Relaxed crystal structures

Li2ThN2 (P-3m1), relaxed in HSE06:
{"group": "P-3m1", "cell": {"a": 3.673, "c": 5.496}, "sites": [["Th", "1a", 0, 0, 0], ["Li", "2d", "1/3", "2/3", 0.4057], ["N", "2d", "1/3", "2/3", 0.7717]]}

Ca2BeN2 (I4/mmm), relaxed in HSE06:
{"group": "I4/mmm", "cell": {"a": 3.543, "c": 11.511}, "sites": [["Be", "2a", 0, 0, 0], ["Ca", "4e", 0, 0, 0.344], ["N", "4e", 0, 0, 0.133]]}
